Relaxed structures: Fm-3m Ag(100) on Pmmm KAuO2(010)

4 cells of Ag(100) on 2 of KAuO2(010), with [01-1] along [001]; the film is strained by +4.8% and +0.6% in the plane and −3.8% along its normal. The learned potential PET-MAD placed the film on the substrate, for up to three pairs of terminations. DFT then relaxed up to 6 Å on each side of the interface, with the rest of the substrate held and the rest of the film rigid, and the same atoms of each slab alone.

The interface (Ag24Au14K14O28), relaxed in r2SCAN+rVV10:
80
Lattice="0 5.8059 0 -6.0499 0 0 0 0 50.4" pbc="T T F"
K -6.045 5.803 7.175
O -4.54 1.58 8.694
O -1.503 1.58 8.698
Au -6.046 2.903 8.743
Au -3.022 2.902 8.684
O -4.539 4.225 8.697
O -1.505 4.225 8.701
K -3.022 0.001 10.346
K -6.047 0.001 10.529
O -4.537 1.575 12.229
O -1.513 1.575 12.228
Au -3.024 2.904 12.233
Au 0 2.904 12.229
O -4.538 4.232 12.228
O -1.513 4.232 12.228
K -3.025 0 13.979
K 0 0 13.979
O -4.537 1.568 15.739
O -1.512 1.568 15.739
Au -3.025 2.903 15.739
Au 0 2.903 15.739
O -4.537 4.238 15.739
O -1.512 4.238 15.739
K -3.025 0 17.498
K 0 0 17.498
O -4.537 1.568 19.258
O -1.512 1.568 19.258
Au -3.025 2.903 19.258
Au 0 2.903 19.258
O -4.537 4.238 19.258
O -1.512 4.238 19.258
K -3.025 0 21.018
K 0 0 21.018
O -4.537 1.568 22.777
O -1.512 1.568 22.777
Au -3.025 2.903 22.777
Au 0 2.903 22.777
O -4.537 4.238 22.777
O -1.512 4.238 22.777
K -3.025 0 24.537
K 0 0 24.537
O -4.538 1.573 26.292
O -1.511 1.573 26.295
Au -3.025 2.901 26.288
Au 0 2.901 26.295
O -4.539 4.23 26.29
O -1.511 4.23 26.293
K -3.024 5.803 27.928
K -6.049 5.802 28.196
O -4.532 1.585 29.801
O -1.505 1.585 29.815
Au -6.043 2.898 29.83
Au -3.019 2.898 29.782
O -4.532 4.21 29.797
O -1.505 4.21 29.811
K -3.024 5.799 31.096
Ag -4.578 1.464 33.493
Ag -1.421 1.463 33.482
Ag -4.578 4.304 33.49
Ag -1.422 4.306 33.479
Ag -2.997 2.884 35.384
Ag -6.027 5.786 35.429
Ag -2.997 5.787 35.351
Ag -6.027 2.885 35.475
Ag -4.494 1.426 37.381
Ag -1.504 1.426 37.383
Ag -4.494 4.341 37.382
Ag -1.504 4.341 37.384
Ag -6.024 2.884 39.34
Ag -2.999 2.884 39.34
Ag -6.024 5.787 39.34
Ag -2.999 5.787 39.34
Ag -4.514 1.43 41.314
Ag -1.489 1.43 41.314
Ag -4.514 4.333 41.314
Ag -1.489 4.333 41.314
Ag -6.028 2.884 43.238
Ag -3.003 2.884 43.238
Ag -6.028 5.787 43.238
Ag -3.003 5.787 43.238

The strained slab of Fm-3m Ag(100) alone (Ag24), relaxed in r2SCAN+rVV10:
24
Lattice="0 5.8059 0 -6.0499 0 0 0 0 23.04" pbc="T T F"
Ag -4.512 1.433 6.642
Ag -1.487 1.433 6.642
Ag -4.512 4.336 6.642
Ag -1.487 4.336 6.642
Ag -6.023 2.883 8.567
Ag -2.998 2.883 8.567
Ag -6.023 5.785 8.567
Ag -2.998 5.785 8.567
Ag -4.509 1.431 10.54
Ag -1.485 1.431 10.54
Ag -4.509 4.334 10.54
Ag -1.485 4.334 10.54
Ag -6.021 2.882 12.5
Ag -2.995 2.882 12.5
Ag -6.021 5.785 12.5
Ag -2.995 5.785 12.5
Ag -4.51 1.429 14.474
Ag -1.485 1.429 14.474
Ag -4.51 4.332 14.474
Ag -1.485 4.332 14.474
Ag -6.025 2.882 16.398
Ag -3 2.882 16.398
Ag -6.025 5.785 16.398
Ag -3 5.785 16.398
